Relaxed surfaces of Zr3C2Sb2Hg (R-3m)

Miller indices refer to the conventional cell with roughly a = 3.4 Å, c = 47.1 Å. A slab's termination, or an adsorbate's site, needn't be the most stable one. Unless it was free, the lattice is the bulk crystal's, which may come from another functional.

A (0001) slab (2 C, 1 Hg, 2 Sb and 3 Zr atoms), relaxed in r2SCAN with the first 3 atoms held:
8
Lattice="3.3606 0 0 -1.6803 2.9104 0 0 0 28.4725" pbc="T T F"
Zr 0 1.94 13.354
C 0 0 14.548
Zr 1.68 0.97 15.949
Hg 0 0 7.627
Sb 1.68 0.97 10.922
C 0 1.94 17.356
Zr 0 0 18.541
Sb 1.68 0.97 20.979

A (0001) slab (4 C, 2 Hg, 4 Sb and 6 Zr atoms), relaxed in r2SCAN:
16
Lattice="3.3606 0 0 0 5.8208 0 0 0 31.8979" pbc="T T F"
Hg 0 0.061 7.582
Sb 1.68 0.983 10.929
Sb 0 3.868 10.92
Zr 0 1.941 13.359
Zr 1.68 4.85 13.35
C 0 0 14.544
C 1.68 2.91 14.549
Zr 1.68 0.97 15.949
Zr 0 3.881 15.949
C 1.68 4.851 17.349
C 0 1.941 17.354
Zr 1.68 2.911 18.548
Zr 0 5.82 18.539
Sb 1.68 0.957 20.969
Sb 0 3.894 20.978
Hg 0 1.879 24.316
